Relaxed crystal structures

FeAl12 (Im-3), relaxed in r2SCAN:
{"group": "Im-3", "cell": {"a": 7.426}, "sites": [["Fe", "2a", 0, 0, 0], ["Al", "24g", 0, 0.1874, 0.3051]]}

MnFeAl10 (P312), relaxed in r2SCAN:
{"group": "P312", "cell": {"a": 4.785, "c": 8.935}, "sites": [["Fe", "1e", "2/3", "1/3", 0], ["Mn", "1d", "1/3", "2/3", 0.5], ["Al", "1a", 0, 0, 0], ["Al", "1b", 0, 0, 0.5], ["Al", "1c", "1/3", "2/3", 0], ["Al", "1f", "2/3", "1/3", 0.5], ["Al", "6l", 0.3425, 0.341, 0.2489]]}

CrFeAl10 (P312), relaxed in r2SCAN:
{"group": "P312", "cell": {"a": 4.795, "c": 8.86}, "sites": [["Fe", "1e", "2/3", "1/3", 0], ["Cr", "1d", "1/3", "2/3", 0.5], ["Al", "1a", 0, 0, 0], ["Al", "1b", 0, 0, 0.5], ["Al", "1c", "1/3", "2/3", 0], ["Al", "1f", "2/3", "1/3", 0.5], ["Al", "6l", 0.3432, 0.3417, 0.2495]]}

YMn2Fe2Al8 (Fmmm), relaxed in r2SCAN:
{"group": "Fmmm", "cell": {"a": 12.382, "b": 12.45, "c": 5.08}, "sites": [["Y", "4a", 0, 0, 0], ["Mn", "8d", 0.25, 0, 0.25], ["Fe", "8c", 0, 0.25, 0.25], ["Al", "16o", 0.168, 0.1723, 0], ["Al", "16o", 0.3895, 0.1136, 0]]}

YCr2Fe2Al8 (Fmmm), relaxed in r2SCAN:
{"group": "Fmmm", "cell": {"a": 12.603, "b": 12.52, "c": 5.083}, "sites": [["Y", "4a", 0, 0, 0], ["Cr", "8d", 0.25, 0, 0.25], ["Fe", "8c", 0, 0.25, 0.25], ["Al", "16o", 0.1676, 0.1761, 0], ["Al", "16o", 0.3928, 0.1128, 0]]}

LaCr2Fe2Al8 (Fmmm), relaxed in r2SCAN:
{"group": "Fmmm", "cell": {"a": 12.737, "b": 12.802, "c": 5.123}, "sites": [["La", "4a", 0, 0, 0], ["Cr", "8d", 0.25, 0, 0.25], ["Fe", "8c", 0, 0.25, 0.25], ["Al", "16o", 0.1703, 0.1771, 0], ["Al", "16o", 0.3892, 0.1174, 0]]}

NdCr2Fe2Al8 (Fmmm), relaxed in r2SCAN:
{"group": "Fmmm", "cell": {"a": 12.682, "b": 12.663, "c": 5.108}, "sites": [["Nd", "4a", 0, 0, 0], ["Cr", "8d", 0.25, 0, 0.25], ["Fe", "8c", 0, 0.25, 0.25], ["Al", "16o", 0.169, 0.1768, 0], ["Al", "16o", 0.3912, 0.1149, 0]]}

Hf4CrFeAl6 (P-3m1), relaxed in r2SCAN:
{"group": "P-3m1", "cell": {"a": 5.238, "c": 8.486}, "sites": [["Cr", "1a", 0, 0, 0], ["Fe", "1b", 0, 0, 0.5], ["Hf", "2d", "1/3", "2/3", 0.0575], ["Hf", "2d", "1/3", "2/3", 0.4412], ["Al", "6i", 0.833, 0.167, 0.255]]}

Hf2Zr2CrFeAl6 (P-3m1), relaxed in r2SCAN:
{"group": "P-3m1", "cell": {"a": 5.269, "c": 8.525}, "sites": [["Cr", "1a", 0, 0, 0], ["Fe", "1b", 0, 0, 0.5], ["Zr", "2d", "1/3", "2/3", 0.0585], ["Hf", "2d", "1/3", "2/3", 0.441], ["Al", "6i", 0.833, 0.167, 0.2572]]}

Hf3ZrCrFeAl6 (P3m1), relaxed in r2SCAN:
{"group": "P3m1", "cell": {"a": 5.254, "c": 8.505}, "sites": [["Cr", "1a", 0, 0, 0], ["Fe", "1a", 0, 0, 0.5006], ["Zr", "1b", "1/3", "2/3", 0.0574], ["Hf", "1c", "2/3", "1/3", 0.9414], ["Hf", "1b", "1/3", "2/3", 0.4412], ["Hf", "1c", "2/3", "1/3", 0.559], ["Al", "3d", 0.833, 0.167, 0.2565], ["Al", "3d", 0.167, 0.833, 0.7442]]}

Hf3ZrCrFeAl6 (R3m), relaxed in r2SCAN:
{"group": "R3m", "cell": {"a": 5.259, "c": 25.417}, "sites": [["Cr", "3a", 0, 0, 0], ["Fe", "3a", 0, 0, 0.4999], ["Zr", "3a", 0, 0, 0.3144], ["Hf", "3a", 0, 0, 0.6858], ["Hf", "3a", 0, 0, 0.1874], ["Hf", "3a", 0, 0, 0.8122], ["Al", "9b", 0.4995, 0.5005, 0.2475], ["Al", "9b", 0.5005, 0.4995, 0.7523]]}

Hf3ZrCrFeAl6 (Pm), relaxed in r2SCAN:
{"group": "Pm", "cell": {"a": 5.21, "b": 5.268, "c": 7.416, "beta": 90.37}, "sites": [["Cr", "1a", 0, 0, 0], ["Fe", "1b", 0.4954, 0.5, 0.5037], ["Zr", "1b", 0.7557, 0.5, 0.1299], ["Hf", "1b", 0.2416, 0.5, 0.8713], ["Hf", "1a", 0.7429, 0, 0.3774], ["Hf", "1a", 0.2525, 0, 0.6269], ["Al", "1a", 0.4985, 0, 0.0013], ["Al", "1b", -0.0032, 0.5, 0.5014], ["Al", "2c", 0.2528, 0.2507, 0.2564], ["Al", "2c", 0.7427, 0.2511, 0.7471]]}
